Relaxed structures from a DFT study of an ordered alloy with Zn on 1 of 8 Ga sites in GaAs (F-43m); neutral Ga7ZnAs8 cell of symmetry F-43m, in tension along [111]

They can include metastable forms, forms that only their symmetry keeps from distorting, and reference structures, such as a clean host or a free molecule. Many lattices were held, and may come from another functional.

The crystal with its guest (Ga7ZnAs8), relaxed in r2SCAN with its tensile strain held at 1% and its other strains free:
{"group": "R3m", "cell": {"a": 7.987, "c": 19.808}, "sites": [["As", "3a", 0, 0, 0.1234], ["As", "3a", 0, 0, 0.6249], ["As", "9b", 0.0035, 0.5018, 0.625], ["As", "9b", 0.1672, 0.3344, 0.4579], ["Ga", "3a", 0, 0, 0.5002], ["Ga", "9b", 0.0035, 0.5017, 0.9995], ["Ga", "9b", 0.1686, 0.3373, 0.8346], ["Zn", "3a", 0, 0, 0.0006]]}

The crystal with its guest (Ga7ZnAs8), relaxed in r2SCAN with its tensile strain held at 2.5% and its other strains free:
{"group": "R3m", "cell": {"a": 7.962, "c": 20.103}, "sites": [["As", "3a", 0, 0, 0.3757], ["As", "3a", 0, 0, 0.8767], ["As", "9b", 0.0011, 0.5005, 0.8759], ["As", "9b", 0.1686, 0.3372, 0.7089], ["Ga", "3a", 0, 0, 0.4997], ["Ga", "9b", 0.0038, 0.5019, 0.4983], ["Ga", "9b", 0.1683, 0.3366, 0.3335], ["Zn", "3a", 0, 0, 0.9981]]}

The crystal with its guest (Ga7ZnAs8), relaxed in r2SCAN with its tensile strain held at 5% and its other strains free:
{"group": "R3m", "cell": {"a": 7.923, "c": 20.593}, "sites": [["As", "3a", 0, 0, 0.3765], ["As", "3a", 0, 0, 0.8768], ["As", "9b", 0.0012, 0.5006, 0.8765], ["As", "9b", 0.1689, 0.3378, 0.7098], ["Ga", "3a", 0, 0, 0.4994], ["Ga", "9b", 0.0035, 0.5018, 0.4978], ["Ga", "9b", 0.1683, 0.3365, 0.333], ["Zn", "3a", 0, 0, 0.9963]]}

The crystal with its guest (Ga7ZnAs8), relaxed in r2SCAN with its tensile strain held at 7.5% and its other strains free:
{"group": "R3m", "cell": {"a": 7.89, "c": 21.083}, "sites": [["As", "3a", 0, 0, 0.377], ["As", "3a", 0, 0, 0.8769], ["As", "9b", 0.0014, 0.5007, 0.8768], ["As", "9b", 0.169, 0.338, 0.7104], ["Ga", "3a", 0, 0, 0.4993], ["Ga", "9b", 0.0037, 0.5018, 0.4973], ["Ga", "9b", 0.1681, 0.3363, 0.3326], ["Zn", "3a", 0, 0, 0.9953]]}

The crystal with its guest (Ga7ZnAs8), relaxed in r2SCAN with its tensile strain held at 10% and its other strains free:
{"group": "R3m", "cell": {"a": 7.869, "c": 21.573}, "sites": [["As", "3a", 0, 0, 0.3776], ["As", "3a", 0, 0, 0.8763], ["As", "9b", 0.0017, 0.5009, 0.8771], ["As", "9b", 0.1694, 0.3388, 0.7105], ["Ga", "3a", 0, 0, 0.4998], ["Ga", "9b", 0.0031, 0.5015, 0.497], ["Ga", "9b", 0.168, 0.3361, 0.3328], ["Zn", "3a", 0, 0, 0.9941]]}

The crystal with its guest (Ga7ZnAs8), relaxed in r2SCAN with its tensile strain held at 12.5% and its other strains free:
{"group": "R3m", "cell": {"a": 7.854, "c": 22.064}, "sites": [["As", "3a", 0, 0, 0.1242], ["As", "3a", 0, 0, 0.6223], ["As", "9b", 0.0064, 0.5032, 0.6228], ["As", "9b", 0.1677, 0.3353, 0.4564], ["Ga", "3a", 0, 0, 0.4998], ["Ga", "9b", 0.0029, 0.5014, 0], ["Ga", "9b", 0.1679, 0.3358, 0.8364], ["Zn", "3a", 0, 0, 0.0068]]}

The crystal with its guest (Ga7ZnAs8), relaxed in r2SCAN with its tensile strain held at 15% and its other strains free:
{"group": "R3m", "cell": {"a": 7.846, "c": 22.554}, "sites": [["As", "3a", 0, 0, 0.1248], ["As", "3a", 0, 0, 0.6229], ["As", "9b", 0.0071, 0.5036, 0.6229], ["As", "9b", 0.1676, 0.3352, 0.457], ["Ga", "3a", 0, 0, 0.4997], ["Ga", "9b", 0.0032, 0.5016, 0.9992], ["Ga", "9b", 0.1677, 0.3355, 0.8362], ["Zn", "3a", 0, 0, 0.007]]}

The crystal with its guest (Ga7ZnAs8), relaxed in r2SCAN with its tensile strain held at 20% and its other strains free:
{"group": "R3m", "cell": {"a": 7.86, "c": 23.535}, "sites": [["As", "3a", 0, 0, 0.3805], ["As", "3a", 0, 0, 0.8678], ["As", "9b", 0.1673, 0.3347, 0.2021], ["As", "9b", 0.1789, 0.3578, 0.7105], ["Ga", "3a", 0, 0, 0.493], ["Ga", "9b", 0.1703, 0.3405, 0.8259], ["Ga", "9b", 0.1721, 0.3441, 0.3532], ["Zn", "3a", 0, 0, 0.9834]]}

The crystal with its guest (Ga7ZnAs8), relaxed in r2SCAN with its tensile strain held at 18.75% and its other strains free:
{"group": "R3m", "cell": {"a": 7.847, "c": 23.289}, "sites": [["As", "3a", 0, 0, 0.1266], ["As", "3a", 0, 0, 0.6237], ["As", "9b", 0.0087, 0.5044, 0.6237], ["As", "9b", 0.1679, 0.3358, 0.4589], ["Ga", "3a", 0, 0, 0.4983], ["Ga", "9b", 0.0034, 0.5017, 0.9962], ["Ga", "9b", 0.1673, 0.3346, 0.8361], ["Zn", "3a", 0, 0, 0.0069]]}

The crystal with its guest (Ga7ZnAs8), relaxed in r2SCAN with its tensile strain held at 17.5% and its other strains free:
{"group": "R3m", "cell": {"a": 7.844, "c": 23.044}, "sites": [["As", "3a", 0, 0, 0.126], ["As", "3a", 0, 0, 0.6231], ["As", "9b", 0.0084, 0.5042, 0.6232], ["As", "9b", 0.1679, 0.3359, 0.4583], ["Ga", "3a", 0, 0, 0.4988], ["Ga", "9b", 0.0033, 0.5017, 0.997], ["Ga", "9b", 0.1674, 0.3349, 0.8365], ["Zn", "3a", 0, 0, 0.0072]]}

The crystal with its guest (Ga7ZnAs8), relaxed in r2SCAN with its tensile strain held at 16.54% and its other strains free:
{"group": "R3m", "cell": {"a": 7.845, "c": 22.856}, "sites": [["As", "3a", 0, 0, 0.1256], ["As", "3a", 0, 0, 0.6229], ["As", "9b", 0.0077, 0.5039, 0.6231], ["As", "9b", 0.1678, 0.3355, 0.4577], ["Ga", "3a", 0, 0, 0.4993], ["Ga", "9b", 0.0032, 0.5016, 0.9979], ["Ga", "9b", 0.1676, 0.3352, 0.8363], ["Zn", "3a", 0, 0, 0.007]]}

The crystal with its guest (Ga7ZnAs8), relaxed in PBEsol with its tensile strain held at 1% and its other strains free:
{"group": "R3m", "cell": {"a": 7.971, "c": 19.767}, "sites": [["As", "3a", 0, 0, 0.375], ["As", "3a", 0, 0, 0.877], ["As", "9b", 0.0012, 0.5006, 0.8754], ["As", "9b", 0.169, 0.338, 0.7082], ["Ga", "3a", 0, 0, 0.4998], ["Ga", "9b", 0.004, 0.502, 0.4987], ["Ga", "9b", 0.1685, 0.337, 0.3339], ["Zn", "3a", 0, 0, 0.9993]]}

The crystal with its guest (Ga7ZnAs8), relaxed in PBEsol with its tensile strain held at 2.5% and its other strains free:
{"group": "R3m", "cell": {"a": 7.943, "c": 20.061}, "sites": [["As", "3a", 0, 0, 0.1229], ["As", "3a", 0, 0, 0.6243], ["As", "9b", 0.0051, 0.5025, 0.6245], ["As", "9b", 0.1673, 0.3346, 0.4574], ["Ga", "3a", 0, 0, 0.5004], ["Ga", "9b", 0.0036, 0.5018, 0.9999], ["Ga", "9b", 0.1686, 0.3373, 0.8351], ["Zn", "3a", 0, 0, 0.0019]]}

The crystal with its guest (Ga7ZnAs8), relaxed in PBEsol with its tensile strain held at 5% and its other strains free:
{"group": "R3m", "cell": {"a": 7.9, "c": 20.55}, "sites": [["As", "3a", 0, 0, 0.1229], ["As", "3a", 0, 0, 0.6234], ["As", "9b", 0.0059, 0.5029, 0.6236], ["As", "9b", 0.1674, 0.3347, 0.4567], ["Ga", "3a", 0, 0, 0.5007], ["Ga", "9b", 0.0035, 0.5018, 0.0004], ["Ga", "9b", 0.1685, 0.337, 0.8357], ["Zn", "3a", 0, 0, 0.0038]]}

The crystal with its guest (Ga7ZnAs8), relaxed in PBEsol with its tensile strain held at 7.5% and its other strains free:
{"group": "R3m", "cell": {"a": 7.866, "c": 21.039}, "sites": [["As", "3a", 0, 0, 0.3773], ["As", "3a", 0, 0, 0.877], ["As", "9b", 0.0016, 0.5008, 0.8772], ["As", "9b", 0.1699, 0.3399, 0.7103], ["Ga", "3a", 0, 0, 0.4993], ["Ga", "9b", 0.0034, 0.5017, 0.4971], ["Ga", "9b", 0.1683, 0.3366, 0.3327], ["Zn", "3a", 0, 0, 0.9947]]}

The crystal with its guest (Ga7ZnAs8), relaxed in PBEsol with its tensile strain held at 10% and its other strains free:
{"group": "R3m", "cell": {"a": 7.839, "c": 21.528}, "sites": [["As", "3a", 0, 0, 0.1233], ["As", "3a", 0, 0, 0.6221], ["As", "9b", 0.0074, 0.5037, 0.6227], ["As", "9b", 0.1676, 0.3353, 0.4559], ["Ga", "3a", 0, 0, 0.5005], ["Ga", "9b", 0.003, 0.5015, 0.0006], ["Ga", "9b", 0.1682, 0.3363, 0.8366], ["Zn", "3a", 0, 0, 0.0065]]}

The crystal with its guest (Ga7ZnAs8), relaxed in PBEsol with its tensile strain held at 12.5% and its other strains free:
{"group": "R3m", "cell": {"a": 7.824, "c": 22.018}, "sites": [["As", "3a", 0, 0, 0.3779], ["As", "3a", 0, 0, 0.8763], ["As", "9b", 0.0019, 0.501, 0.8774], ["As", "9b", 0.1708, 0.3417, 0.7108], ["Ga", "3a", 0, 0, 0.4995], ["Ga", "9b", 0.0023, 0.5011, 0.4967], ["Ga", "9b", 0.1684, 0.3367, 0.333], ["Zn", "3a", 0, 0, 0.9927]]}

The crystal with its guest (Ga7ZnAs8), relaxed in PBEsol with its tensile strain held at 15% and its other strains free:
{"group": "R3m", "cell": {"a": 7.809, "c": 22.507}, "sites": [["As", "3a", 0, 0, 0.3779], ["As", "3a", 0, 0, 0.8757], ["As", "9b", 0.002, 0.501, 0.8771], ["As", "9b", 0.1714, 0.3427, 0.7106], ["Ga", "3a", 0, 0, 0.4998], ["Ga", "9b", 0.0018, 0.5009, 0.4967], ["Ga", "9b", 0.1685, 0.3369, 0.3338], ["Zn", "3a", 0, 0, 0.992]]}

The crystal with its guest (Ga7ZnAs8), relaxed in PBEsol with its tensile strain held at 20% and its other strains free:
{"group": "R3m", "cell": {"a": 7.816, "c": 23.486}, "sites": [["As", "3a", 0, 0, 0.1302], ["As", "3a", 0, 0, 0.6198], ["As", "9b", 0.0007, 0.5003, 0.1286], ["As", "9b", 0.0226, 0.5113, 0.6224], ["Ga", "3a", 0, 0, 0.5054], ["Ga", "9b", 0.0046, 0.5023, 0.5062], ["Ga", "9b", 0.0087, 0.5044, 0.9863], ["Zn", "3a", 0, 0, 0.0142]]}

The crystal with its guest (Ga7ZnAs8), relaxed in PBEsol with its tensile strain held at 18.75% and its other strains free:
{"group": "R3m", "cell": {"a": 7.807, "c": 23.241}, "sites": [["As", "3a", 0, 0, 0.126], ["As", "3a", 0, 0, 0.6225], ["As", "9b", 0.0117, 0.5058, 0.6233], ["As", "9b", 0.1679, 0.3359, 0.4577], ["Ga", "3a", 0, 0, 0.4992], ["Ga", "9b", 0.004, 0.502, 0.9969], ["Ga", "9b", 0.167, 0.3339, 0.8366], ["Zn", "3a", 0, 0, 0.0088]]}

The crystal with its guest (Ga7ZnAs8), relaxed in PBEsol with its tensile strain held at 17.5% and its other strains free:
{"group": "R3m", "cell": {"a": 7.805, "c": 22.996}, "sites": [["As", "3a", 0, 0, 0.3778], ["As", "3a", 0, 0, 0.8746], ["As", "9b", 0.0025, 0.5012, 0.8761], ["As", "9b", 0.1722, 0.3444, 0.7104], ["Ga", "3a", 0, 0, 0.5004], ["Ga", "9b", 0.001, 0.5005, 0.4965], ["Ga", "9b", 0.1686, 0.3372, 0.3357], ["Zn", "3a", 0, 0, 0.9913]]}

The crystal with its guest (Ga7ZnAs8), relaxed in RPBE with its tensile strain held at 1% and its other strains free:
{"group": "R3m", "cell": {"a": 8.182, "c": 20.285}, "sites": [["As", "3a", 0, 0, 0.375], ["As", "3a", 0, 0, 0.8765], ["As", "9b", 0.001, 0.5005, 0.8754], ["As", "9b", 0.1684, 0.3369, 0.7083], ["Ga", "3a", 0, 0, 0.4998], ["Ga", "9b", 0.004, 0.502, 0.4987], ["Ga", "9b", 0.1686, 0.3371, 0.334], ["Zn", "3a", 0, 0, 0.9994]]}

The crystal with its guest (Ga7ZnAs8), relaxed in RPBE with its tensile strain held at 2.5% and its other strains free:
{"group": "R3m", "cell": {"a": 8.158, "c": 20.586}, "sites": [["As", "3a", 0, 0, 0.1234], ["As", "3a", 0, 0, 0.6244], ["As", "9b", 0.0038, 0.5019, 0.6244], ["As", "9b", 0.1672, 0.3344, 0.4576], ["Ga", "3a", 0, 0, 0.5003], ["Ga", "9b", 0.0036, 0.5018, 0.9997], ["Ga", "9b", 0.1687, 0.3374, 0.835], ["Zn", "3a", 0, 0, 0.0018]]}

The crystal with its guest (Ga7ZnAs8), relaxed in RPBE with its tensile strain held at 5% and its other strains free:
{"group": "R3m", "cell": {"a": 8.123, "c": 21.088}, "sites": [["As", "3a", 0, 0, 0.1233], ["As", "3a", 0, 0, 0.6236], ["As", "9b", 0.0042, 0.5021, 0.6237], ["As", "9b", 0.1673, 0.3346, 0.457], ["Ga", "3a", 0, 0, 0.5003], ["Ga", "9b", 0.0032, 0.5016, 0.0002], ["Ga", "9b", 0.1687, 0.3374, 0.8355], ["Zn", "3a", 0, 0, 0.0033]]}

The crystal with its guest (Ga7ZnAs8), relaxed in RPBE with its tensile strain held at 7.5% and its other strains free:
{"group": "R3m", "cell": {"a": 8.091, "c": 21.59}, "sites": [["As", "3a", 0, 0, 0.3771], ["As", "3a", 0, 0, 0.8763], ["As", "9b", 0.0016, 0.5008, 0.8767], ["As", "9b", 0.169, 0.3381, 0.7101], ["Ga", "3a", 0, 0, 0.4999], ["Ga", "9b", 0.0036, 0.5018, 0.4974], ["Ga", "9b", 0.1681, 0.3361, 0.333], ["Zn", "3a", 0, 0, 0.9952]]}

The crystal with its guest (Ga7ZnAs8), relaxed in RPBE with its tensile strain held at 10% and its other strains free:
{"group": "R3m", "cell": {"a": 8.075, "c": 22.092}, "sites": [["As", "3a", 0, 0, 0.3771], ["As", "3a", 0, 0, 0.8761], ["As", "9b", 0.0017, 0.5009, 0.8767], ["As", "9b", 0.1693, 0.3386, 0.7103], ["Ga", "3a", 0, 0, 0.4999], ["Ga", "9b", 0.0034, 0.5017, 0.4973], ["Ga", "9b", 0.1681, 0.3362, 0.3331], ["Zn", "3a", 0, 0, 0.9945]]}

The crystal with its guest (Ga7ZnAs8), relaxed in RPBE with its tensile strain held at 12.5% and its other strains free:
{"group": "R3m", "cell": {"a": 8.06, "c": 22.594}, "sites": [["As", "3a", 0, 0, 0.1245], ["As", "3a", 0, 0, 0.623], ["As", "9b", 0.006, 0.503, 0.623], ["As", "9b", 0.1676, 0.3352, 0.4569], ["Ga", "3a", 0, 0, 0.4996], ["Ga", "9b", 0.003, 0.5015, 0.9997], ["Ga", "9b", 0.1681, 0.3362, 0.8361], ["Zn", "3a", 0, 0, 0.0061]]}

The crystal with its guest (Ga7ZnAs8), relaxed in RPBE with its tensile strain held at 17.5% and its other strains free:
{"group": "R3m", "cell": {"a": 8.053, "c": 23.599}, "sites": [["As", "3a", 0, 0, 0.3769], ["As", "3a", 0, 0, 0.8726], ["As", "9b", 0.0021, 0.5011, 0.8733], ["As", "9b", 0.1717, 0.3434, 0.71], ["Ga", "3a", 0, 0, 0.5002], ["Ga", "9b", 0.0007, 0.5004, 0.4962], ["Ga", "9b", 0.1689, 0.3377, 0.3395], ["Zn", "3a", 0, 0, 0.9932]]}

The crystal with its guest (Ga7ZnAs8), relaxed in RPBE with its tensile strain held at 16.25% and its other strains free:
{"group": "R3m", "cell": {"a": 8.052, "c": 23.348}, "sites": [["As", "3a", 0, 0, 0.1259], ["As", "3a", 0, 0, 0.6237], ["As", "9b", 0.0073, 0.5037, 0.6236], ["As", "9b", 0.1678, 0.3356, 0.4582], ["Ga", "3a", 0, 0, 0.4985], ["Ga", "9b", 0.0032, 0.5016, 0.9975], ["Ga", "9b", 0.1676, 0.3352, 0.8359], ["Zn", "3a", 0, 0, 0.0063]]}

The crystal with its guest (Ga7ZnAs8), relaxed in RPBE with its tensile strain held at 15% and its other strains free:
{"group": "R3m", "cell": {"a": 8.052, "c": 23.096}, "sites": [["As", "3a", 0, 0, 0.3767], ["As", "3a", 0, 0, 0.8746], ["As", "9b", 0.0022, 0.5011, 0.8756], ["As", "9b", 0.1701, 0.3402, 0.71], ["Ga", "3a", 0, 0, 0.5011], ["Ga", "9b", 0.0023, 0.5011, 0.4972], ["Ga", "9b", 0.1682, 0.3364, 0.3351], ["Zn", "3a", 0, 0, 0.9935]]}
